Relaxed structures: Fm-3m HfC(100) on P63/mmc Zn(0001)

5 cells of HfC(100) on 9 of Zn(0001), with [001] along [1-100]; the film is strained by +2.1% and −1.7% in the plane and +0.2% along its normal. The learned potential PET-MAD placed the film on the substrate, for up to three pairs of terminations. DFT then relaxed up to 6 Å on each side of the interface, with the rest of the substrate held and the rest of the film rigid, and the same atoms of each slab alone.

The interface (25 C, 25 Hf and 45 Zn atoms), relaxed in r2SCAN+rVV10:
95
Lattice="0 4.5514 0 -11.8249 -2.2757 0 0 0 34.56" pbc="T T F"
Zn -10.519 -1.517 6.604
Zn -7.891 -1.517 6.604
Zn -9.205 0.759 6.604
Zn -6.577 0.759 6.604
Zn -3.949 0.759 6.604
Zn -1.322 0.759 6.604
Zn -5.263 3.034 6.604
Zn -2.636 3.034 6.604
Zn -0.008 3.034 6.604
Zn -9.202 -0.759 8.981
Zn -6.574 -0.759 8.981
Zn -3.947 -0.759 8.981
Zn -10.516 1.516 8.981
Zn -7.888 1.516 8.981
Zn -5.261 1.516 8.981
Zn -2.633 1.516 8.981
Zn -0.005 1.516 8.981
Zn -1.319 3.792 8.981
Zn -10.511 -1.517 11.278
Zn -7.883 -1.517 11.278
Zn -9.197 0.759 11.278
Zn -6.569 0.759 11.278
Zn -3.942 0.759 11.278
Zn -1.314 0.759 11.278
Zn -5.255 3.034 11.278
Zn -2.628 3.034 11.278
Zn 0 3.034 11.278
Zn -9.221 -0.716 13.504
Zn -2.7 1.442 13.487
Zn -7.874 1.504 13.547
Zn -5.189 1.458 13.482
Zn -0.014 1.495 13.544
Zn -10.493 1.558 13.501
Zn -6.409 -0.833 13.708
Zn -1.501 3.704 13.726
Zn -3.937 2.835 15.282
Zn -11.357 0.619 15.678
Zn -6.473 0.797 15.686
Zn -1.402 0.796 15.687
Zn -8.348 2.9 15.679
Zn -10.801 -1.654 16.773
Zn -8.902 0.623 16.775
Zn -3.945 0.569 16.757
Zn -6.067 3.053 16.8
Zn -1.81 3.05 16.801
C -11.035 -1.594 18.829
C -8.668 0.682 18.83
C -3.939 0.684 18.829
C -6.295 2.964 18.829
C -1.584 2.964 18.829
Hf -8.662 -1.593 18.872
Hf -11.042 0.682 18.872
Hf -6.3 0.69 18.862
Hf -1.58 0.69 18.862
Hf -3.94 2.956 18.901
Hf -11.035 -1.592 21.131
C -8.666 -1.593 21.086
C -11.038 0.683 21.086
Hf -8.669 0.683 21.131
C -6.304 0.685 21.085
Hf -3.94 0.684 21.139
C -1.574 0.686 21.085
Hf -6.305 2.961 21.138
C -3.939 2.961 21.097
Hf -1.574 2.961 21.138
C -11.034 -1.59 23.43
Hf -8.67 -1.591 23.43
Hf -11.035 0.684 23.43
C -8.669 0.685 23.43
Hf -6.305 0.684 23.43
C -3.939 0.685 23.43
Hf -1.575 0.684 23.43
C -6.304 2.961 23.43
Hf -3.94 2.96 23.43
C -1.574 2.961 23.43
Hf -11.033 -1.591 25.707
Hf -8.668 0.685 25.707
Hf -3.938 0.685 25.707
Hf -6.303 2.96 25.707
Hf -1.573 2.96 25.707
C -8.671 -1.592 25.76
C -11.036 0.684 25.76
C -6.306 0.684 25.76
C -1.576 0.684 25.76
C -3.941 2.96 25.76
C -11.035 -1.592 28.042
Hf -8.67 -1.592 27.964
Hf -11.035 0.684 27.964
C -8.67 0.684 28.042
Hf -6.305 0.684 27.964
C -3.94 0.684 28.042
Hf -1.575 0.684 27.964
C -6.305 2.96 28.042
Hf -3.94 2.96 27.964
C -1.575 2.96 28.042

The strained slab of Fm-3m HfC(100) alone (25 C and 25 Hf atoms), relaxed in r2SCAN+rVV10:
50
Lattice="0 4.5514 0 -11.8249 -2.2757 0 0 0 22.4" pbc="T T F"
C -11.038 -1.611 6.573
C -8.673 0.665 6.573
C -3.943 0.665 6.573
C -6.308 2.94 6.573
C -1.578 2.941 6.573
Hf -8.672 -1.611 6.652
Hf -11.037 0.665 6.652
Hf -6.307 0.665 6.652
Hf -1.577 0.665 6.652
Hf -3.942 2.94 6.652
Hf -11.037 -1.611 8.908
C -8.672 -1.611 8.868
C -11.037 0.665 8.868
Hf -8.672 0.665 8.908
C -6.307 0.665 8.868
Hf -3.942 0.665 8.908
C -1.577 0.665 8.868
Hf -6.307 2.941 8.908
C -3.942 2.94 8.868
Hf -1.577 2.941 8.908
C -11.036 -1.61 11.201
Hf -8.672 -1.611 11.201
Hf -11.037 0.664 11.201
C -8.671 0.666 11.201
Hf -6.307 0.664 11.201
C -3.941 0.666 11.201
Hf -1.577 0.664 11.201
C -6.306 2.941 11.201
Hf -3.942 2.94 11.201
C -1.576 2.941 11.201
Hf -11.035 -1.611 13.478
C -8.674 -1.611 13.531
C -11.039 0.664 13.531
Hf -8.67 0.665 13.478
C -6.309 0.664 13.531
Hf -3.94 0.665 13.478
C -1.579 0.664 13.531
Hf -6.305 2.941 13.478
C -3.944 2.94 13.531
Hf -1.575 2.941 13.478
Hf -8.673 -1.611 15.735
Hf -11.038 0.664 15.735
Hf -6.308 0.664 15.735
Hf -1.578 0.664 15.735
Hf -3.943 2.94 15.735
C -11.037 -1.612 15.813
C -8.672 0.664 15.813
C -3.942 0.664 15.813
C -6.307 2.94 15.813
C -1.578 2.94 15.813
